Relaxed structures from a DFT study of N on Ga's site in GaN (P63mc)

They can include metastable forms, forms that only their symmetry keeps from distorting, and reference structures, such as a clean host or a free molecule. Many lattices were held, and may come from another functional. Learned potentials proposed many of the starting structures, and made any amorphous part.

A supercell with the defect (77 Ga and 79 N atoms), relaxed in r2SCAN:
156
Lattice="11.1438 -2.7574 5.1846 -1.592 -8.2721 10.3692 6.3679 -5.5148 -10.3692" pbc="T T T"
N 7.96 -6.413 -8.41
Ga 6.371 -7.337 -7.764
N 9.587 -7.356 -5.82
N 6.376 -7.349 -5.812
N 12.833 -7.336 -5.821
N 4.723 -4.624 -5.744
Ga 6.364 -9.192 -5.198
Ga 4.771 -6.445 -5.154
Ga 7.983 -6.449 -5.152
Ga 11.189 -6.433 -5.186
N 6.364 -3.676 -3.256
N 6.355 -9.207 -3.238
N 9.548 -9.197 -3.231
N 12.738 -9.189 -3.228
N 15.928 -9.17 -3.232
N 7.953 -6.459 -3.2
N 4.773 -6.448 -3.202
N 11.152 -6.441 -3.232
N 3.168 -3.66 -3.197
Ga 4.77 -10.167 -2.667
Ga 7.953 -10.111 -2.602
Ga 11.144 -10.107 -2.591
Ga 14.338 -10.096 -2.595
Ga 6.357 -7.377 -2.577
Ga 9.556 -7.359 -2.585
Ga 12.75 -7.35 -2.591
Ga 4.779 -4.589 -2.605
Ga 7.944 -4.598 -2.609
Ga 15.937 -7.343 -2.529
N 6.055 -12.688 -0.701
N 4.776 -10.468 -0.702
N 7.947 -10.114 -0.646
N 11.132 -10.11 -0.635
N 14.325 -10.117 -0.639
N 3.215 -7.442 -0.63
N 6.328 -7.439 -0.621
N 9.541 -7.361 -0.631
N 12.726 -7.353 -0.634
N 4.756 -4.597 -0.638
N 7.936 -4.62 -0.642
N 11.141 -4.602 -0.637
N 3.12 -1.769 -0.62
N 4.774 -11.952 -0.245
Ga 14.31 -11.954 -0.015
Ga 7.843 -11.919 0.021
Ga 11.095 -11.948 -0.002
Ga 3.217 -9.301 0.016
Ga 6.334 -9.299 0.023
Ga 9.54 -9.196 0.008
Ga 12.735 -9.194 0.003
Ga 7.933 -6.465 -0.001
Ga 4.767 -6.449 0.004
Ga 11.135 -6.441 0.004
Ga 14.313 -6.433 0.035
Ga 6.354 -3.679 -0.005
Ga 9.537 -3.692 -0.02
Ga 3.168 -3.65 0
Ga 1.514 -0.84 0.021
N 14.329 -11.964 1.943
N 1.605 -6.436 1.945
N 9.555 -3.669 1.941
N 9.561 -14.706 1.961
N 7.941 -11.954 1.958
N 11.137 -11.952 1.951
N 3.202 -9.204 1.954
N 6.355 -9.201 1.96
N 9.543 -9.197 1.961
N 12.741 -9.2 1.962
N 4.776 -6.43 1.955
N 7.957 -6.428 1.955
N 11.142 -6.436 1.959
N 3.186 -3.667 1.952
N 6.37 -3.673 1.951
N 4.778 -11.946 2.424
Ga 9.542 -12.865 2.591
Ga 12.733 -12.872 2.578
Ga 7.947 -10.117 2.609
Ga 11.141 -10.114 2.593
Ga 14.332 -10.133 2.599
Ga 3.191 -7.363 2.589
Ga 6.366 -7.355 2.589
Ga 9.548 -7.353 2.592
Ga 12.734 -7.359 2.602
Ga 1.596 -4.593 2.583
Ga 4.778 -4.59 2.59
Ga 7.967 -4.581 2.586
Ga 11.14 -4.593 2.582
Ga 3.184 -1.828 2.592
Ga 6.385 -1.836 2.59
Ga 6.354 -12.859 2.658
Ga 4.778 -10.124 2.659
N 14.64 -15.448 4.478
N 9.573 -12.868 4.544
N 12.751 -12.875 4.532
N 11.154 -10.116 4.546
N 3.184 -7.34 4.544
N 6.393 -7.319 4.546
N 9.56 -7.343 4.546
N 1.596 -4.589 4.539
N 4.802 -4.583 4.547
N 11.149 -4.591 4.536
N 8.026 -4.516 4.545
N 6.425 -12.901 4.626
N 1.595 -10.11 4.557
N 7.964 -10.11 4.56
N 4.781 -10.041 4.625
N 12.744 -7.372 4.554
Ga 4.779 -11.947 5.093
Ga 12.848 -14.681 5.198
Ga 7.981 -11.956 5.213
Ga 11.159 -11.957 5.184
Ga 3.18 -9.174 5.214
Ga 6.381 -9.163 5.208
Ga 9.558 -9.188 5.182
Ga 12.761 -9.225 5.182
Ga 1.589 -6.429 5.17
Ga 4.783 -6.428 5.185
Ga 7.985 -6.388 5.178
Ga 11.155 -6.435 5.185
Ga 3.197 -3.677 5.182
Ga 6.397 -3.659 5.189
Ga 9.636 -3.596 5.199
N 12.758 -14.713 7.137
N 11.158 -11.961 7.135
N 9.557 -9.189 7.135
N 1.572 -6.432 7.13
N 4.76 -6.433 7.144
N 7.956 -6.418 7.129
N 11.15 -6.42 7.135
N 7.97 -11.953 7.16
N 3.164 -9.18 7.164
N 6.371 -9.178 7.156
Ga -0.052 -7.324 7.704
Ga 9.56 -12.874 7.779
Ga 12.754 -12.876 7.789
Ga 1.572 -10.09 7.793
Ga 4.768 -10.117 7.758
Ga 7.956 -10.111 7.765
Ga 11.155 -10.117 7.753
Ga 3.158 -7.344 7.785
Ga 6.362 -7.342 7.777
Ga 9.552 -7.339 7.753
N 4.747 -10.107 9.725
N 7.936 -10.122 9.71
N 11.152 -10.116 9.7
N 3.084 -7.335 9.743
N 6.331 -7.349 9.731
N 9.541 -7.342 9.7
Ga 9.544 -9.195 10.274
Ga 11.142 -11.95 10.358
Ga 3.159 -9.18 10.375
Ga 6.349 -9.194 10.351
N 9.548 -9.193 12.192
N 11.131 -11.934 12.317
N 6.379 -9.194 12.31
Ga 8.003 -10.087 12.883
